Relaxed point defects in Se2O5 (P21/c)

Each is one defect in a periodic cell, named by the atoms that it adds and removes. Nearby atoms may have rearranged, and its site needn't be the most stable one. Unless it was free, the lattice is the bulk crystal's, which may come from another functional.

Sb in place of one Se atom (O80SbSe31, charge +2, atomic moments summing to 0.9 μB), loosely relaxed in r2SCAN+rVV10:
112
Lattice="8.9885 -6.9557 -0.0303 8.9885 6.9557 -0.0303 -0.5154 0 13.5801" pbc="T T T"
O 1.62 0.859 0.102
O 10.091 0.967 0.357
O 14.568 1.419 0.401
O 5.434 1.019 0.509
Sb 8.739 -6.546 0.688
O 16.087 -0.448 1.402
O 8.242 2.799 1.356
Se 9.059 1.432 1.517
Se 8.239 -1.594 1.573
O 12.46 2.7 1.634
O 8.586 -4.89 1.748
O 9.829 -1.702 1.703
Se 4.372 1.493 1.656
Se 13.583 1.546 1.696
Se 3.758 -1.724 1.835
O 7.857 0.187 1.805
O 5.356 -1.873 1.868
Se 12.735 -1.706 1.915
O 14.271 -2.193 1.966
O 12.605 0.118 2.008
O 9.439 6.033 2.031
O 3.44 0.063 2.153
O 10.765 -4.197 2.294
Se 7.89 5.287 2.413
O 9.842 -4.921 2.712
O 10.01 1.393 2.963
O 14.603 1.601 3.045
O 5.492 1.552 3.059
O 3.196 -2.135 3.627
O 12.206 -1.894 3.714
O 7.762 -1.776 3.655
O 16.645 -0.86 3.973
O 9.342 4.095 4.225
O 7.845 1.516 4.683
O 3.341 1.815 4.714
O 5.383 3.7 4.695
O 5.371 -3.3 4.804
Se 9.438 1.52 4.75
Se 4.948 1.783 4.784
O 12.369 1.759 4.783
Se 13.96 1.829 4.943
Se 4.2 -2.035 5.014
Se 8.656 -1.666 5.038
O 9.814 -0.407 5.013
O 9.755 -2.981 5.096
Se 13.261 -2.027 5.105
O 5.082 -0.688 5.056
Se 8.768 5.29 5.194
O 14.119 -0.677 5.312
O 7.85 -4.988 5.359
Se 9.437 -4.848 5.504
O 0.767 -0.485 5.712
O 3.2 -2.374 6.25
O 12.265 -2.477 6.303
O 7.654 -1.588 6.308
O 7.745 4.681 6.345
O 9.544 2.233 7.143
O 14.048 2.312 7.164
O 9.746 -4.662 7.298
O 5.106 2.303 7.327
O 16.671 0.718 8.223
O 7.43 -3.556 8.253
O 12.124 0.671 8.324
O 7.626 0.678 8.441
Se 8.63 1.944 8.446
Se 13.082 1.962 8.429
Se 7.944 5.095 8.441
Se 8.485 -4.873 8.521
O 5.104 -1.748 8.54
O 9.539 5.203 8.506
Se 3.505 -1.797 8.578
Se 7.928 -1.732 8.609
O 9.525 -1.747 8.573
O 3.185 0.697 8.555
Se 4.175 1.975 8.6
Se 12.497 -1.837 8.673
O 14.097 -1.75 8.651
O 7.604 3.295 8.814
O 12.086 3.297 8.839
O 12.121 -3.659 8.988
O 14.21 1.855 9.737
O 9.731 1.844 9.767
O 9.277 -4.607 9.902
O 5.261 1.917 9.949
O 3.086 -1.507 10.404
O 12.064 -1.47 10.504
O 7.583 5.446 10.508
O 7.571 -1.951 10.569
O 0.801 -0.096 11.179
O 9.591 -0.327 11.362
O 5.202 -0.211 11.485
O 14.235 -0.18 11.54
O 9.812 4.146 11.542
Se 9.318 1.556 11.595
O 12.167 1.662 11.586
Se 13.767 1.656 11.583
Se 8.857 5.427 11.554
O 7.728 1.727 11.665
Se 4.1 -1.51 11.79
Se 13.142 -1.494 11.845
Se 4.827 1.616 11.754
O 3.211 1.699 11.751
O 5.029 -2.825 11.896
Se 8.61 -1.639 11.872
O 5.093 4.153 11.931
Se 9.7 -5.468 12.065
O 9.577 -2.853 12.296
O 7.988 -5.537 12.506
O 3.084 -1.17 13.005
O 12.196 -1.153 13.118
O 7.563 -1.149 13.07
O 8.207 5.688 13.08

Sb in place of one Se atom (O80SbSe31, atomic moments summing to 0.8 μB), loosely relaxed in r2SCAN+rVV10:
112
Lattice="8.9885 -6.9557 -0.0303 8.9885 6.9557 -0.0303 -0.5154 0 13.5801" pbc="T T T"
O 9.908 -5.766 0.437
O 5.4 1.087 0.482
O 9.91 1.081 0.462
O 14.438 1.09 0.46
O 7.987 -4.185 1.64
O 3.487 2.741 1.628
O 12.509 2.747 1.583
O 8.003 2.758 1.595
Se 8.928 -5.489 1.732
Se 4.431 1.435 1.733
Se 13.455 1.444 1.695
Se 8.947 1.452 1.711
Se 12.746 -1.69 1.813
Se 8.254 5.246 1.82
O 9.842 -1.761 1.886
O 14.346 -1.765 1.856
Se 3.753 -1.707 1.868
O 5.355 -1.75 1.913
Se 8.241 -1.686 1.858
O 9.854 5.202 1.865
O 16.845 0.15 1.958
O 3.354 0.136 2.094
O 12.373 0.146 2.061
O 7.867 0.159 2.086
O 9.979 -5.505 3.071
O 5.487 1.482 3.093
O 10.004 1.515 3.066
O 14.497 1.494 3.069
O 12.226 -1.987 3.62
O 3.238 -1.988 3.674
O 7.742 -1.968 3.66
O 7.756 5.017 3.665
O 9.857 -3.349 4.637
O 5.366 -3.336 4.661
O 5.36 3.618 4.658
O 9.866 3.637 4.658
O 12.37 1.718 4.818
O 7.89 -5.258 4.905
Se 9.487 -5.184 4.945
O 3.377 1.718 4.862
O 7.896 1.725 4.851
Se 4.978 1.782 4.904
Se 9.497 1.803 4.888
Se 13.97 1.777 4.875
Se 4.291 -2.039 5.041
Se 8.81 -2.031 5.015
Se 13.272 -2.035 4.989
Se 8.788 4.939 5.035
O 5.23 -0.731 5.148
O 9.761 -0.734 5.12
O 14.22 -0.733 5.094
O 0.756 -0.721 5.199
O 12.293 -2.387 6.23
O 3.312 -2.4 6.278
O 7.82 -2.381 6.25
O 7.809 4.567 6.27
O 9.673 -4.548 7.202
O 14.138 2.419 7.222
O 5.134 2.387 7.284
O 9.675 2.37 7.266
O 7.77 -6.235 8.284
O 3.19 0.75 8.41
O 7.752 0.701 8.399
O 12.247 0.743 8.37
Se 8.7 -4.925 8.458
Se 8.686 2.014 8.499
Se 13.196 2.044 8.487
Se 4.134 2.054 8.515
Se 7.972 -1.808 8.583
O 9.573 -1.75 8.644
Se 12.487 -1.744 8.617
O 14.089 -1.714 8.648
Se 3.484 -1.774 8.659
O 5.084 -1.68 8.695
Se 7.986 5.152 8.668
O 9.587 5.208 8.691
O 7.577 -3.632 8.752
O 12.069 -3.587 8.846
O 7.598 3.302 8.848
O 12.13 3.339 8.897
O 9.686 -4.932 9.822
O 14.285 1.965 9.819
O 5.175 2.009 9.894
O 9.739 1.969 9.868
O 7.462 -1.573 10.435
O 11.991 -1.44 10.418
O 2.963 -1.479 10.459
O 7.497 5.373 10.481
O 9.595 -0.208 11.425
O 14.168 -0.155 11.443
O 0.572 -0.178 11.527
O 5.066 -0.108 11.458
O 12.162 1.735 11.566
Se 13.769 1.71 11.643
O 7.634 1.754 11.637
Se 4.66 1.723 11.694
Se 9.233 1.69 11.668
O 3.051 1.771 11.666
O 7.311 -5.066 11.792
Sb 9.139 -5.123 11.829
Se 8.51 -1.48 11.779
Se 4.017 -1.432 11.824
Se 13.047 -1.414 11.788
Se 8.583 5.445 11.828
O 9.475 -2.808 11.902
O 13.93 -2.761 11.901
O 4.982 -2.719 11.921
O 9.536 4.135 11.904
O 7.549 -1.158 13.039
O 12.061 -1.048 13.023
O 3.041 -1.093 13.073
O 7.578 5.707 13.081

Ge in place of one Se atom (GeO80Se31, charge -2), loosely relaxed in r2SCAN+rVV10:
112
Lattice="8.9885 -6.9557 -0.0303 8.9885 6.9557 -0.0303 -0.5154 0 13.5801" pbc="T T T"
O 10.023 -5.479 0.329
O 14.343 1.096 0.443
O 9.887 1.154 0.448
O 5.433 1.059 0.485
O 7.986 2.839 1.497
O 7.814 -3.978 1.573
O 3.579 2.776 1.631
O 12.472 2.768 1.627
Ge 8.913 -5.368 1.7
Se 4.479 1.442 1.734
Se 13.386 1.443 1.701
Se 8.809 1.454 1.669
Se 8.186 -2.216 1.76
O 9.801 -2.217 1.786
Se 12.696 -1.693 1.841
O 16.791 0.197 1.812
Se 8.223 5.444 1.762
O 9.837 5.428 1.78
O 5.291 -1.77 1.922
Se 3.693 -1.678 1.878
O 14.297 -1.728 1.869
O 3.359 0.179 2.095
O 7.91 0.168 2.086
O 12.301 0.155 2.073
O 14.473 1.464 3.046
O 9.956 1.645 3.023
O 10.01 -5.379 3.091
O 5.538 1.466 3.096
O 7.703 -2.188 3.649
O 12.218 -1.981 3.649
O 3.189 -1.942 3.691
O 7.772 5.185 3.749
O 5.328 -3.336 4.607
O 5.394 3.637 4.632
O 7.913 -5.249 4.738
O 9.929 -3.308 4.713
O 9.846 3.687 4.666
Se 9.529 -5.22 4.799
O 12.397 1.679 4.839
O 7.838 1.814 4.77
Se 9.446 1.834 4.774
O 3.443 1.714 4.864
Se 5.042 1.783 4.893
Se 13.997 1.77 4.854
Se 8.782 -2.077 4.968
Se 4.273 -2.04 5.032
Se 13.295 -2.04 5
O 9.631 -0.703 5.016
O 14.218 -0.723 5.114
Se 8.79 4.993 5.074
O 5.222 -0.741 5.151
O 0.802 -0.711 5.344
O 7.811 -2.383 6.247
O 12.331 -2.408 6.246
O 3.322 -2.42 6.285
O 7.82 4.591 6.326
O 9.71 -4.627 7.193
O 14.14 2.421 7.241
O 5.175 2.438 7.287
O 9.663 2.365 7.296
O 16.717 0.697 8.16
O 3.298 0.724 8.399
O 12.265 0.733 8.402
O 7.709 0.763 8.443
Se 8.775 -5.033 8.458
Se 8.024 -1.909 8.529
Se 8.693 2.038 8.549
Se 13.192 2.049 8.496
Se 4.206 2.05 8.523
O 9.628 -1.789 8.568
Se 12.457 -1.784 8.626
Se 8.028 5.214 8.601
O 9.632 5.271 8.637
O 7.644 -3.674 8.737
Se 3.476 -1.777 8.664
O 5.077 -1.719 8.705
O 14.058 -1.716 8.683
O 12.098 -3.629 8.884
O 12.105 3.333 8.889
O 7.647 3.387 8.898
O 9.638 -5.154 9.835
O 5.262 2.001 9.889
O 9.701 1.968 9.925
O 14.262 2.002 9.852
O 7.533 -1.595 10.411
O 11.933 -1.467 10.422
O 2.972 -1.471 10.474
O 7.547 5.561 10.451
O 5.138 -0.154 11.442
O 14.087 -0.144 11.404
O 9.565 -0.171 11.494
O 12.137 1.778 11.602
O 3.161 1.744 11.657
Se 4.761 1.697 11.692
O 7.583 1.713 11.732
Se 13.737 1.706 11.655
Se 8.529 -1.535 11.788
Se 4.048 -1.434 11.823
Se 12.996 -1.428 11.781
O 0.635 -0.199 11.789
Se 9.186 1.641 11.8
O 4.965 -2.758 11.916
O 9.564 -2.771 11.903
O 13.919 -2.746 11.878
O 9.429 4.133 11.915
Se 8.522 5.469 11.856
O 7.625 -5.177 12.041
Se 9.234 -5.272 12.13
O 7.524 -1.268 13.028
O 12.037 -1.06 13.031
O 3.092 -1.078 13.079
O 7.441 5.71 13.057

Ge in place of one Se atom (GeO80Se31), loosely relaxed in r2SCAN+rVV10:
112
Lattice="8.9885 -6.9557 -0.0303 8.9885 6.9557 -0.0303 -0.5154 0 13.5801" pbc="T T T"
O 9.849 -5.518 0.171
O 5.467 1.098 0.49
O 9.943 1.066 0.48
O 14.407 1.1 0.472
Se 8.869 -5.328 1.503
O 7.846 -4.083 1.478
O 3.55 2.771 1.598
O 8.05 2.786 1.589
O 12.497 2.756 1.633
Se 13.439 1.449 1.718
Se 4.479 1.458 1.721
Se 8.971 1.464 1.713
Se 8.297 5.302 1.744
Se 3.769 -1.673 1.838
Se 8.21 -1.664 1.835
Se 12.761 -1.684 1.823
O 9.893 5.233 1.795
O 9.809 -1.77 1.85
O 5.369 -1.727 1.877
O 14.362 -1.737 1.873
O 16.929 0.257 1.878
O 12.361 0.144 2.075
O 3.38 0.172 2.081
O 7.869 0.181 2.064
O 9.995 -5.221 2.8
O 5.521 1.506 3.094
O 10.008 1.5 3.083
O 14.493 1.48 3.084
O 3.249 -1.968 3.638
O 12.244 -1.991 3.639
O 7.778 5.037 3.558
O 7.757 -1.96 3.711
O 9.885 3.669 4.618
O 7.935 -5.205 4.74
Se 9.531 -5.134 4.697
O 5.358 -3.328 4.656
O 9.905 -3.296 4.718
O 5.395 3.638 4.676
O 3.4 1.75 4.843
O 12.369 1.717 4.831
Se 5.002 1.805 4.9
O 7.898 1.775 4.853
Se 9.498 1.844 4.894
Se 13.969 1.787 4.886
Se 8.824 5.003 4.932
Se 4.286 -2.022 5.015
Se 8.811 -1.99 5.046
Se 13.295 -2.019 5.003
O 0.802 -0.658 4.973
O 5.238 -0.723 5.127
O 14.237 -0.713 5.1
O 9.752 -0.692 5.199
O 3.297 -2.366 6.249
O 7.873 4.709 6.205
O 7.83 -2.382 6.291
O 12.325 -2.368 6.251
O 14.096 2.412 7.235
O 5.19 2.422 7.277
O 9.649 2.37 7.286
O 9.747 -4.862 7.403
O 7.694 0.663 8.307
O 3.295 0.744 8.429
O 12.219 0.735 8.382
Se 7.963 -1.933 8.548
Se 8.661 1.939 8.499
Se 4.223 2.059 8.526
Se 13.148 2.051 8.5
Se 8.727 -4.999 8.647
O 7.539 -3.714 8.572
O 9.561 -1.856 8.601
Se 12.516 -1.761 8.646
Se 3.495 -1.764 8.662
O 5.097 -1.738 8.714
O 14.118 -1.705 8.666
O 16.775 0.647 8.72
Se 8.044 5.161 8.722
O 9.642 5.257 8.724
O 12.125 -3.609 8.862
O 12.069 3.354 8.878
O 7.708 3.259 9.017
O 9.745 1.658 9.848
O 14.223 2.011 9.838
O 5.28 2.024 9.887
O 9.517 -4.64 10.119
O 2.969 -1.41 10.448
O 7.499 -1.94 10.545
O 12.031 -1.486 10.452
O 7.55 5.431 10.493
O 5.123 -0.12 11.455
O 14.17 -0.127 11.458
O 0.485 0.132 11.499
O 12.082 1.658 11.54
O 9.622 -0.586 11.56
Se 9.289 1.376 11.636
O 7.696 1.528 11.632
Se 4.753 1.74 11.698
Se 13.688 1.732 11.665
O 3.155 1.818 11.659
Ge 8.741 -5.101 11.804
Se 4.002 -1.377 11.832
Se 13.104 -1.422 11.812
Se 8.656 5.627 11.83
O 7.082 -4.965 11.94
Se 8.467 -1.805 11.904
O 5.047 4.219 11.944
O 9.664 4.376 11.884
O 4.879 -2.722 11.98
O 9.35 -3.183 12.283
O 7.502 -1.321 13.12
O 12.104 -1.101 13.05
O 3.031 -0.96 13.061
O 7.629 5.862 13.071

Ge in place of one Se atom (GeO80Se31, charge +2), loosely relaxed in r2SCAN+rVV10:
112
Lattice="8.9885 -6.9557 -0.0303 8.9885 6.9557 -0.0303 -0.5154 0 13.5801" pbc="T T T"
O 10.228 -5.459 0.023
O 9.878 1.126 0.431
O 14.373 1.066 0.441
O 5.295 0.974 0.468
O 8.096 -3.985 0.877
Se 9.145 -5.142 1.328
O 17.091 0.422 1.42
O 7.88 2.802 1.421
O 12.495 -4.191 1.489
O 12.456 2.761 1.521
Se 8.857 1.546 1.645
O 9.875 5.282 1.633
Se 8.298 5.536 1.643
Se 8.283 -1.677 1.686
O 9.873 -1.741 1.75
Se 4.382 1.429 1.739
Se 13.41 1.47 1.687
Se 12.757 -1.676 1.823
O 14.356 -1.736 1.825
O 5.322 -1.769 1.94
Se 3.722 -1.722 1.904
O 7.896 0.17 2.053
O 3.326 0.157 2.209
O 12.387 0.17 2.171
O 9.968 -4.973 2.698
O 14.517 1.632 3.006
O 9.918 1.77 2.989
O 5.482 1.577 3.064
O 12.262 -2.071 3.618
O 7.849 -2.233 3.68
O 3.207 -2.083 3.689
O 7.905 5.418 3.753
O 5.456 3.677 4.746
O 5.415 -3.278 4.755
O 9.779 -0.597 4.804
O 7.864 1.847 4.831
O 12.388 1.788 4.776
Se 13.987 1.822 4.831
Se 9.461 1.934 4.829
O 9.844 3.804 4.845
O 14.258 -0.643 4.934
Se 4.986 1.847 4.875
O 3.384 1.867 4.853
Se 4.286 -2.011 5.037
Se 13.34 -1.969 4.96
Se 8.77 -1.834 5.01
O 5.154 -0.655 5.039
Se 8.857 5.19 5.091
O 7.915 -5.16 5.273
Se 9.5 -5.017 5.39
O 9.802 -3.178 5.399
O 0.887 -0.558 5.47
O 12.397 -2.238 6.25
O 3.342 -2.357 6.312
O 7.667 -1.663 6.268
O 7.76 4.836 6.324
O 9.673 1.892 7.282
O 14.146 2.21 7.285
O 9.889 -5.098 7.351
O 5.086 2.125 7.45
O 7.721 -3.676 8.068
Se 8.001 -1.795 8.287
O 9.591 -1.673 8.342
Se 8.028 4.949 8.353
Se 8.647 1.807 8.528
O 7.551 3.166 8.501
O 9.621 4.987 8.458
Se 8.725 -4.951 8.589
Se 3.463 -1.851 8.624
Se 12.495 -1.728 8.607
Se 3.991 2.031 8.623
Se 13.196 1.993 8.57
O 7.814 -6.257 8.747
O 11.934 -3.578 8.651
O 5.058 -1.758 8.718
O 14.089 -1.793 8.705
O 7.627 0.55 8.653
O 12.262 0.679 8.674
O 3.076 0.719 8.814
O 12.06 3.285 8.763
O 9.577 1.995 9.949
O 14.244 2.134 9.938
O 9.51 -4.337 9.953
O 4.896 2.311 10.131
O 11.937 -1.587 10.445
O 7.624 -2.265 10.491
O 2.881 -1.655 10.505
O 7.556 5.024 10.551
O 9.157 -6.433 11.146
O 4.709 0.096 11.343
O 9.52 -0.52 11.395
O 14.016 -0.102 11.404
Se 13.715 1.75 11.736
O 2.693 1.927 11.71
O 12.128 1.932 11.71
Ge 9.859 -4.876 11.823
Se 8.527 -1.8 11.777
Se 3.894 -1.418 11.848
Se 12.918 -1.375 11.843
O 7.527 1.553 11.767
Se 9.12 1.555 11.793
Se 4.397 1.814 11.787
O 0.677 -0.628 11.888
Se 8.402 5.052 11.948
O 5.05 -2.523 11.985
O 13.804 -2.699 12.121
O 9.582 -3.103 12.268
O 9.377 3.787 12.318
O 11.912 -0.919 13.027
O 7.566 -1.431 13.054
O 2.948 -1.087 13.116
O 7.34 5.473 13.148

Ge in place of one Se atom (GeO80Se31, charge +4), loosely relaxed in r2SCAN+rVV10:
112
Lattice="8.9885 -6.9557 -0.0303 8.9885 6.9557 -0.0303 -0.5154 0 13.5801" pbc="T T T"
O 8.579 -6.468 0.352
O 5.429 1.765 0.52
O 10.162 2.223 0.46
O 15.051 0.623 0.591
O 13.56 2.877 1.024
O 16.769 0.834 1.139
Se 8.343 -2.076 1.176
O 9.943 -2.222 1.278
O 7.667 -3.746 1.435
O 8.172 0.455 1.381
Se 9.137 1.733 1.615
Se 3.922 -1.517 1.723
O 3.348 0.314 1.748
Se 14.009 1.484 1.698
O 5.511 -1.379 1.78
Se 4.47 1.633 1.806
Se 12.811 -2.103 1.897
O 7.952 3.008 1.914
Se 8.235 4.815 1.928
O 12.329 -4.075 1.954
O 14.405 -2.192 1.954
O 9.822 5.078 1.957
O 12.889 0.455 2.237
O 10.05 1.618 3.057
O 15.088 1.722 3.057
O 9.349 -5.066 3.156
Ge 7.655 -4.28 3.202
O 5.439 1.444 3.157
O 12.248 -1.946 3.635
O 3.399 -1.798 3.648
O 7.809 -2.511 3.737
O 7.692 4.992 3.704
O 5.322 3.616 4.734
O 9.871 3.684 4.72
O 7.841 1.815 4.786
Se 9.554 -5.13 4.901
O 9.501 -0.745 4.902
Se 9.433 1.817 4.889
O 7.837 -4.932 5.016
O 5.239 -3.286 4.965
Se 13.308 -1.976 5.038
O 3.356 1.699 5.018
O 10.005 -3.339 5.058
Se 4.251 -1.822 5.107
O 14.259 -0.684 5.072
Se 4.953 1.797 5.085
Se 8.751 4.933 5.076
Se 8.747 -2.131 5.151
O 9.574 6.311 5.198
O 5.351 -0.643 5.253
O 12.231 1.836 5.285
Se 13.794 1.99 5.561
O 12.265 -2.261 6.243
O 3.175 -2.029 6.307
O 7.731 4.52 6.283
O 7.769 -2.344 6.429
O 9.572 -4.649 7.326
O 5.11 2.42 7.303
O 9.629 2.366 7.251
O 13.927 2.646 7.366
O 3.114 0.713 8.171
O 7.593 0.715 8.163
O 12.069 0.782 8.208
O 16.432 0.753 8.213
Se 8.592 1.956 8.429
O 9.533 5.342 8.399
Se 8.515 -5.024 8.486
Se 4.118 1.969 8.519
Se 7.947 5.16 8.453
Se 12.434 -1.775 8.582
O 9.588 -1.624 8.585
O 14.025 -1.64 8.558
Se 3.427 -1.452 8.632
O 5.019 -1.497 8.603
Se 12.878 2.111 8.614
Se 8.001 -1.754 8.664
O 12.127 -3.699 9.012
O 7.672 3.313 8.959
O 7.699 -3.652 9.104
O 11.979 3.401 9.112
O 9.622 -5.495 9.808
O 5.16 1.554 9.811
O 9.608 1.61 9.816
O 14.117 1.805 9.78
O 7.601 5.6 10.346
O 11.995 -1.382 10.374
O 7.652 -1.341 10.525
O 3.05 -1.087 10.463
O 9.651 4 11.303
O 14.233 -0.253 11.447
O 5.081 4.065 11.41
O 9.658 -2.996 11.476
O 4.924 -2.838 11.507
Se 9.329 -5.462 11.581
Se 13.752 1.543 11.602
Se 9.266 1.938 11.612
Se 13.141 -1.6 11.655
O 12.151 1.504 11.705
Se 4.766 1.643 11.699
O 3.166 1.668 11.724
O 7.677 1.958 11.723
Se 8.588 5.235 11.661
O 7.716 -5.344 11.756
Se 8.738 -1.704 11.794
Se 4.085 -1.498 11.785
O 0.656 -0.375 11.899
O 5.219 -0.207 11.891
O 9.486 -0.367 12.33
O 7.476 -2.149 12.956
O 12.306 -1.462 13.026
O 7.644 5.013 12.958
O 3.088 -1.445 13.087

Ge in place of one Se atom (GeO80Se31, charge -1, atomic moments summing to 0.9 μB), loosely relaxed in r2SCAN+rVV10:
112
Lattice="8.9885 -6.9557 -0.0303 8.9885 6.9557 -0.0303 -0.5154 0 13.5801" pbc="T T T"
O 10.08 -5.391 0.368
O 5.44 1.072 0.508
O 14.338 1.112 0.456
O 9.871 1.184 0.459
O 7.931 2.824 1.528
Ge 8.92 -5.369 1.709
O 7.819 -3.981 1.657
Se 13.374 1.444 1.714
Se 8.8 1.464 1.685
O 3.576 2.769 1.682
O 12.458 2.769 1.651
Se 8.215 5.436 1.71
O 9.826 5.405 1.725
Se 8.191 -2.214 1.764
O 9.805 -2.218 1.797
Se 12.705 -1.693 1.841
O 16.801 0.199 1.757
Se 4.477 1.433 1.757
O 5.304 -1.773 1.933
Se 3.706 -1.692 1.883
O 14.305 -1.717 1.88
O 3.349 0.163 2.075
O 7.934 0.152 2.113
O 12.285 0.15 2.056
O 9.947 1.696 3.032
O 10.009 -5.451 3.129
O 5.513 1.422 3.135
O 14.446 1.443 3.069
O 7.69 -2.171 3.644
O 12.21 -1.974 3.649
O 3.198 -1.938 3.704
O 7.769 5.219 3.753
O 5.318 -3.354 4.633
O 9.916 -3.349 4.637
O 5.361 3.616 4.642
O 7.867 -5.196 4.731
O 9.849 3.736 4.708
Se 9.487 -5.178 4.791
O 7.837 1.834 4.779
Se 9.444 1.876 4.782
O 3.405 1.691 4.9
O 12.356 1.682 4.857
Se 5.005 1.766 4.926
Se 13.956 1.758 4.878
Se 8.774 -2.078 4.955
Se 4.273 -2.045 5.049
Se 13.273 -2.049 5.008
O 9.68 -0.744 4.986
O 14.206 -0.74 5.138
Se 8.78 5.044 5.071
O 5.236 -0.757 5.174
O 0.787 -0.65 5.357
O 7.846 -2.409 6.246
O 12.297 -2.416 6.247
O 3.312 -2.411 6.301
O 7.805 4.636 6.333
O 9.796 -4.512 7.179
O 14.142 2.432 7.25
O 5.168 2.449 7.302
O 9.646 2.354 7.294
O 7.776 -6.203 7.818
Se 8.779 -5.027 8.365
O 3.28 0.738 8.395
O 12.246 0.747 8.382
O 7.683 0.769 8.466
Se 4.198 2.056 8.538
Se 13.186 2.054 8.5
Se 8.053 5.194 8.528
O 9.652 5.251 8.55
Se 8.029 -1.868 8.577
Se 12.475 -1.765 8.621
O 9.627 -1.719 8.607
Se 8.684 2.033 8.552
Se 3.5 -1.763 8.663
O 5.101 -1.705 8.703
O 14.076 -1.702 8.665
O 7.724 -3.696 8.819
O 12.104 -3.616 8.915
O 12.12 3.348 8.912
O 7.643 3.407 8.887
O 9.56 -5.457 9.728
O 14.262 1.967 9.849
O 5.253 1.98 9.901
O 9.692 1.971 9.926
O 7.523 -1.554 10.388
O 11.955 -1.427 10.41
O 7.609 5.671 10.424
O 2.986 -1.441 10.473
O 14.107 -0.146 11.445
O 5.149 -0.154 11.481
O 9.579 -0.174 11.501
O 12.13 1.761 11.602
O 3.146 1.726 11.672
Se 4.748 1.689 11.709
O 7.584 1.718 11.734
Se 13.729 1.698 11.663
O 9.563 -2.801 11.784
O 13.932 -2.757 11.831
Se 8.556 -1.54 11.767
Se 4.059 -1.448 11.823
Se 13.01 -1.436 11.776
Se 9.184 1.652 11.797
Se 8.512 5.468 11.845
O 4.985 -2.769 11.87
O 0.658 -0.203 11.938
O 9.431 4.14 11.854
O 7.639 -5.221 12.108
Se 9.251 -5.31 12.178
O 7.553 -1.318 13.016
O 12.041 -1.1 13.028
O 7.413 5.641 13.05
O 3.106 -1.124 13.089

Ge in place of one Se atom (GeO80Se31, charge +1, atomic moments summing to 0.8 μB), loosely relaxed in r2SCAN+rVV10:
112
Lattice="8.9885 -6.9557 -0.0303 8.9885 6.9557 -0.0303 -0.5154 0 13.5801" pbc="T T T"
O 14.608 1.09 0.288
O 10.074 0.938 0.541
O 5.349 1.319 0.491
O 9.182 -4.974 0.661
O 8.154 -4.442 1.317
Se 13.812 1.506 1.648
O 12.811 2.766 1.604
O 12.317 -4.152 1.719
O 9.918 -1.909 1.723
Se 8.323 -1.778 1.722
Se 4.345 1.547 1.747
O 8.157 2.601 1.688
O 14.386 -2.088 1.822
Se 3.779 -1.613 1.842
Se 9.11 1.314 1.786
Se 12.841 -1.687 1.854
O 5.377 -1.581 1.907
O 3.28 0.19 1.946
Se 8.26 5.165 1.878
O 16.522 -0.191 2.012
O 9.856 5.344 1.974
O 7.999 -0.003 2.127
O 12.925 0.213 2.32
Ge 7.867 -5.598 2.79
O 15.006 1.826 2.866
O 9.742 -5.658 3.139
O 5.406 1.486 3.099
O 10.134 1.345 3.167
O 7.838 -2.384 3.52
O 12.282 -1.913 3.632
O 3.257 -1.85 3.721
O 7.744 4.777 3.749
O 7.914 -5.306 4.653
O 9.974 -3.515 4.705
O 9.915 3.513 4.739
O 5.348 3.635 4.695
Se 9.667 -5.33 4.811
O 5.322 -3.253 4.826
Se 8.801 -2.234 4.941
O 7.932 1.619 4.859
O 3.354 1.726 4.924
Se 4.959 1.814 4.927
Se 13.318 -1.972 5.019
O 9.692 -0.899 4.97
Se 9.529 1.686 4.961
O 12.434 1.755 5.049
Se 4.238 -1.893 5.103
O 14.296 -0.699 5.123
Se 8.765 4.771 5.098
O 5.258 -0.651 5.243
Se 13.986 1.992 5.337
O 9.643 6.12 5.264
O 7.802 -2.547 6.176
O 12.291 -2.296 6.232
O 3.241 -2.242 6.333
O 7.804 4.379 6.351
O 9.612 -4.55 7.25
O 14.095 2.608 7.208
O 5.126 2.406 7.264
O 9.662 2.404 7.312
O 12.186 0.811 8.088
O 3.162 0.749 8.318
O 16.596 0.801 8.261
O 7.681 0.779 8.371
Se 8.621 -4.91 8.468
Se 4.148 2.03 8.503
Se 8.661 2.051 8.535
Se 13.042 2.116 8.46
Se 12.448 -1.777 8.578
Se 7.966 -1.722 8.56
O 14.047 -1.69 8.597
Se 3.439 -1.593 8.649
O 9.564 -1.624 8.555
Se 7.989 5.212 8.606
O 9.587 5.332 8.62
O 5.037 -1.56 8.658
O 12.076 -3.622 8.87
O 12.051 3.409 8.879
O 7.642 -3.571 8.951
O 7.651 3.372 8.992
O 14.173 1.913 9.693
O 9.682 -5.137 9.829
O 5.185 1.877 9.85
O 9.731 1.905 9.886
O 7.473 -1.339 10.346
O 11.965 -1.409 10.379
O 7.505 5.613 10.394
O 2.969 -1.327 10.454
O 14.137 -0.143 11.374
O 7.542 -5.241 11.519
O 9.651 -0.169 11.482
Se 9.142 -5.248 11.622
O 9.45 -2.789 11.628
O 5.128 -0.132 11.608
O 12.144 1.711 11.624
Se 13.744 1.662 11.627
O 4.968 -2.766 11.74
Se 8.541 -1.459 11.701
Se 13.042 -1.444 11.727
O 0.604 -0.123 11.711
O 3.095 1.739 11.68
Se 4.695 1.708 11.72
O 7.647 1.706 11.703
Se 9.248 1.674 11.703
Se 4.04 -1.45 11.807
O 4.981 4.193 11.759
O 9.464 4.192 11.766
Se 8.503 5.489 11.795
O 7.57 -1.219 12.979
O 12.125 -1.113 13.016
O 7.5 5.72 13.04
O 3.06 -1.232 13.082
